Relaxed structures: I-4 InPS4(100) on P42/mnm SnO2(101)

1 cell of InPS4(100) on 2 of SnO2(101), with [010] along [10-1]; the film is strained by +4.9% and +1.7% in the plane and −3.1% along its normal. The learned potential PET-MAD placed the film on the substrate, for up to three pairs of terminations. DFT then relaxed up to 6 Å on each side of the interface, with the rest of the substrate held and the rest of the film rigid, and the same atoms of each slab alone.

The interface (7 In, 56 O, 7 P, 28 S and 28 Sn atoms), relaxed in r2SCAN+rVV10:
126
Lattice="0 5.7317 0 -9.5039 0 0 0 0 51.2" pbc="T T F"
O -8.627 0.989 6.775
O -3.876 0.989 6.775
O -8.009 3.851 6.774
O -3.257 3.851 6.774
Sn -7.309 2.227 7.647
Sn -2.557 2.227 7.647
Sn -9.322 5.092 7.648
Sn -4.57 5.092 7.648
O -6.218 0.513 8.346
O -1.466 0.513 8.346
O -5.663 3.379 8.348
O -0.911 3.379 8.348
O -8.049 2.027 9.529
O -3.297 2.027 9.529
O -8.584 4.892 9.53
O -3.832 4.892 9.53
Sn -7.097 0.357 10.255
Sn -2.345 0.357 10.255
Sn -4.784 3.222 10.255
Sn -0.032 3.222 10.255
O -5.679 1.568 11.076
O -0.927 1.568 11.076
O -6.204 4.433 11.074
O -1.452 4.433 11.074
O -8.052 0.232 12.103
O -3.3 0.232 12.103
O -8.58 3.098 12.103
O -3.828 3.098 12.103
Sn -4.752 1.436 12.915
Sn 0 1.436 12.915
Sn -7.128 4.302 12.915
Sn -2.376 4.302 12.915
O -6.204 2.64 13.727
O -1.452 2.64 13.727
O -5.676 5.506 13.727
O -0.923 5.506 13.727
O -8.58 1.306 14.76
O -3.828 1.306 14.76
O -8.052 4.172 14.76
O -3.3 4.172 14.76
Sn -7.128 2.51 15.572
Sn -2.376 2.51 15.572
Sn -4.752 5.376 15.572
Sn 0 5.376 15.572
O -6.204 0.848 16.384
O -1.452 0.848 16.384
O -5.676 3.714 16.384
O -0.923 3.714 16.384
O -8.052 2.38 17.417
O -3.3 2.38 17.417
O -8.58 5.246 17.417
O -3.828 5.246 17.417
Sn -7.128 0.718 18.229
Sn -2.376 0.718 18.229
Sn -4.752 3.584 18.229
Sn 0 3.584 18.229
O -5.676 1.922 19.041
O -0.923 1.922 19.041
O -6.204 4.788 19.041
O -1.452 4.788 19.041
O -8.04 0.599 20.079
O -3.3 0.607 20.067
O -8.571 3.451 20.083
O -3.833 3.477 20.058
Sn -9.477 1.784 20.897
Sn -4.749 1.826 20.852
Sn -7.177 4.673 20.934
Sn -2.38 4.681 20.859
O -0.886 0.105 21.64
O -5.691 0.161 21.636
O -1.454 3 21.588
O -6.192 3.03 21.719
O -3.885 1.752 22.701
O -3.32 4.529 22.698
O -8.609 1.642 22.814
O -8.006 4.545 22.862
Sn -4.768 0.029 23.428
Sn -2.26 2.835 23.433
Sn -6.998 2.76 23.571
Sn -0.207 5.715 23.591
O -1.781 1.125 24.204
O -1.046 4.075 24.344
O -6.038 1.202 24.433
O -5.442 4.209 24.529
S -8.059 3.296 25.741
S -9.44 0.244 26.22
In -6.095 4.76 26.452
P -8.373 1.685 27.04
S -6.715 0.895 27.953
S -4.739 3.376 28.118
S -2.566 0.028 28.162
S -9.353 2.958 28.32
P -3.717 4.603 29.399
In -1.411 1.618 29.669
S -4.811 0.142 30.584
S -2.714 3.437 30.774
S -7.233 2.755 30.983
S -9.454 0.283 31.203
P -8.354 1.626 32.283
In -6.031 4.491 32.297
S -9.486 2.951 33.355
S -7.237 0.523 33.603
S -2.49 5.616 33.706
S -4.703 3.148 33.935
In -1.279 1.625 35.029
P -3.602 4.492 35.014
S -4.734 0.085 36.086
S -2.485 3.389 36.334
S -7.242 2.751 36.437
S -9.454 0.283 36.666
P -8.354 1.626 37.746
In -6.031 4.491 37.76
S -9.486 2.951 38.818
S -7.237 0.523 39.066
S -2.49 5.616 39.168
S -4.725 3.177 39.416
In -1.284 1.631 40.491
P -3.615 4.511 40.496
S -4.69 0.135 41.593
S -7.122 2.671 41.814
S -2.482 3.405 41.806
S -9.396 0.409 42.215
In -6.856 4.946 42.541
P -8.361 1.891 43.322
S -9.389 3.171 44.316
S -7.169 0.659 44.492

The strained slab of I-4 InPS4(100) alone (7 In, 7 P and 28 S atoms), relaxed in r2SCAN+rVV10:
42
Lattice="0 5.7317 0 -9.5039 0 0 0 0 32" pbc="T T F"
S -7.198 2.733 6.511
S -9.395 0.194 6.702
P -8.386 1.496 7.689
In -6.901 4.203 8.435
S -9.429 2.994 8.79
S -2.57 0.025 9.18
S -7.143 0.727 9.212
S -4.759 3.268 9.436
In -1.308 1.752 10.504
P -3.667 4.629 10.511
S -4.759 0.224 11.632
S -2.489 3.538 11.808
S -7.278 2.899 11.97
S 0 0.434 12.198
P -8.404 1.778 13.278
In -6.081 4.643 13.292
S -0.032 3.102 14.35
S -7.287 0.675 14.598
S -2.54 0.037 14.701
S -4.752 3.3 14.93
In -1.329 1.777 16.024
P -3.652 4.644 16.009
S -4.784 0.237 17.081
S -2.535 3.541 17.329
S -7.292 2.902 17.432
S 0 0.434 17.661
P -8.404 1.778 18.741
In -6.081 4.643 18.755
S -0.032 3.102 19.812
S -7.287 0.675 20.061
S -2.54 0.037 20.163
S -4.774 3.329 20.411
In -1.334 1.782 21.486
P -3.664 4.663 21.491
S -4.739 0.286 22.587
S -7.172 2.823 22.809
S -2.532 3.557 22.801
S -9.446 0.561 23.21
In -6.906 5.098 23.536
P -8.411 2.043 24.317
S -9.439 3.323 25.311
S -7.218 0.811 25.487
